Relaxed structures: I4/mmm Ba2ZrS4(001) on Pnma LaBO3(101)

2 cells of Ba2ZrS4(001) on 1 of LaBO3(101), with [010] along [010]; the film is strained by +3.0% and +1.6% in the plane and −1.0% along its normal. The learned potential PET-MAD placed the film on the substrate, for up to three pairs of terminations. DFT then relaxed up to 6 Å on each side of the interface, with the rest of the substrate held and the rest of the film rigid, and the same atoms of each slab alone.

The interface (16 B, 12 Ba, 16 La, 48 O, 24 S and 6 Zr atoms), relaxed in r2SCAN+rVV10:
122
Lattice="5.1083 0 0 0 10.0764 0 0 0 53.76" pbc="T T F"
O 2.606 9.908 6.563
O 5.049 9.9 6.558
B 3.83 0.333 6.902
La 1.274 1.937 7.027
O 0.097 4.09 7.364
O 2.449 4.072 7.39
B 1.275 4.732 7.622
O 3.836 1.513 7.655
La 1.276 8.255 7.676
O 3.832 7.54 8.23
O 1.282 5.943 8.295
La 3.829 5.213 9.053
B 3.832 8.566 9.131
O 1.279 1.774 9.314
O 2.65 9.143 9.54
O 5.015 9.141 9.539
B 1.279 2.987 9.987
La 3.833 1.369 10.078
O 0.093 3.537 10.38
O 2.465 3.531 10.393
O 2.644 6.494 11.209
O 5.018 6.494 11.208
B 3.831 7.037 11.637
La 1.278 8.622 11.566
O 0.091 0.855 12.052
O 2.463 0.855 12.052
B 1.277 1.437 12.434
La 1.277 4.754 12.351
O 3.831 8.205 12.356
O 3.831 4.145 13.046
O 1.277 2.506 13.292
B 3.831 5.214 13.903
La 3.831 1.897 13.986
O 1.277 8.523 13.982
O 2.645 5.797 14.286
O 5.018 5.797 14.286
B 1.277 9.69 14.7
La 3.831 8.074 14.789
O 0.091 0.17 15.121
O 2.463 0.17 15.121
O 2.645 3.136 15.962
O 5.018 3.136 15.962
La 1.277 5.308 16.294
B 3.831 3.692 16.383
O 0.091 7.585 16.797
O 2.463 7.585 16.797
La 1.277 1.408 17.097
O 3.831 4.859 17.101
B 1.277 8.168 17.18
O 3.831 0.799 17.791
O 1.277 9.237 18.037
B 3.831 1.868 18.649
O 1.277 5.177 18.727
La 3.831 8.628 18.732
O 2.645 2.451 19.031
O 5.018 2.451 19.031
B 1.277 6.337 19.473
La 3.831 4.754 19.556
O 0.09 6.884 19.896
O 2.464 6.884 19.897
O 2.641 9.819 20.732
O 5.022 9.819 20.732
La 1.277 1.963 20.978
B 3.832 0.325 21.07
O 0.094 4.254 21.591
O 2.46 4.253 21.591
O 3.832 1.569 21.655
B 1.278 4.812 22.01
La 1.277 8.125 22.005
O 3.833 7.43 22.701
O 1.278 5.832 22.934
O 1.278 1.692 23.395
La 3.832 5.184 23.55
B 3.832 8.507 23.57
O 2.642 9.102 23.907
O 5.022 9.104 23.906
La 3.832 1.309 24.02
B 1.278 2.864 24.128
O 0.086 3.393 24.538
O 2.469 3.392 24.54
S 3.834 6.307 26.375
Ba 1.279 8.748 26.353
S 3.837 0.868 26.689
Ba 1.278 3.905 26.958
S 3.833 3.78 29.024
S 1.279 6.333 29.011
S 1.28 1.293 29.081
Zr 3.833 6.354 29.071
Zr 3.832 1.254 29.158
S 3.834 8.785 29.186
Ba 1.28 3.734 31.266
Ba 1.28 8.772 31.266
S 3.834 1.215 31.635
S 3.834 6.253 31.635
S 1.28 3.734 34.324
S 1.28 8.772 34.324
Ba 3.834 1.214 34.693
Ba 3.834 6.253 34.693
S 1.28 1.215 36.88
Zr 1.281 3.734 36.879
S 3.835 3.733 36.881
S 1.28 6.253 36.88
Zr 1.281 8.772 36.879
S 3.835 8.771 36.881
Ba 3.834 1.214 39.067
Ba 3.834 6.253 39.067
S 1.28 3.734 39.436
S 1.28 8.772 39.436
S 3.834 1.215 42.125
S 3.834 6.253 42.125
Ba 1.28 3.733 42.494
Ba 1.28 8.772 42.494
S 1.283 1.214 44.687
Zr 3.843 1.215 44.718
S 3.841 3.732 44.681
S 1.283 6.252 44.687
Zr 3.843 6.253 44.718
S 3.841 8.77 44.681
Ba 1.292 3.734 46.766
Ba 1.292 8.772 46.766
S 3.824 1.207 47.229
S 3.824 6.246 47.229

The strained slab of I4/mmm Ba2ZrS4(001) alone (12 Ba, 24 S and 6 Zr atoms), relaxed in r2SCAN+rVV10:
42
Lattice="5.1083 0 0 0 10.0764 0 0 0 34.56" pbc="T T F"
S 3.816 1.197 6.932
S 3.819 6.26 6.931
Ba 1.298 3.765 7.397
Ba 1.306 8.804 7.392
Zr 3.842 1.234 9.443
Zr 3.839 6.275 9.442
S 1.284 1.237 9.472
S 3.848 3.751 9.471
S 1.283 6.272 9.472
S 3.847 8.788 9.487
Ba 1.281 3.75 11.666
Ba 1.281 8.788 11.666
S 3.835 1.231 12.034
S 3.835 6.27 12.034
S 1.282 3.75 14.723
S 1.282 8.788 14.723
Ba 3.835 1.231 15.092
Ba 3.835 6.269 15.092
S 1.281 1.231 17.28
S 3.836 3.749 17.28
Zr 1.282 3.75 17.279
S 1.281 6.269 17.28
Zr 1.282 8.789 17.279
S 3.836 8.788 17.28
Ba 3.836 1.231 19.467
Ba 3.836 6.269 19.467
S 1.281 3.751 19.835
S 1.281 8.789 19.835
S 3.836 1.231 22.524
S 3.836 6.269 22.524
Ba 1.281 3.75 22.893
Ba 1.281 8.788 22.893
S 1.284 1.23 25.087
Zr 3.844 1.231 25.117
S 3.842 3.748 25.08
S 1.284 6.268 25.087
Zr 3.844 6.269 25.117
S 3.842 8.787 25.08
Ba 1.293 3.75 27.165
Ba 1.293 8.788 27.165
S 3.825 1.224 27.629
S 3.825 6.262 27.629
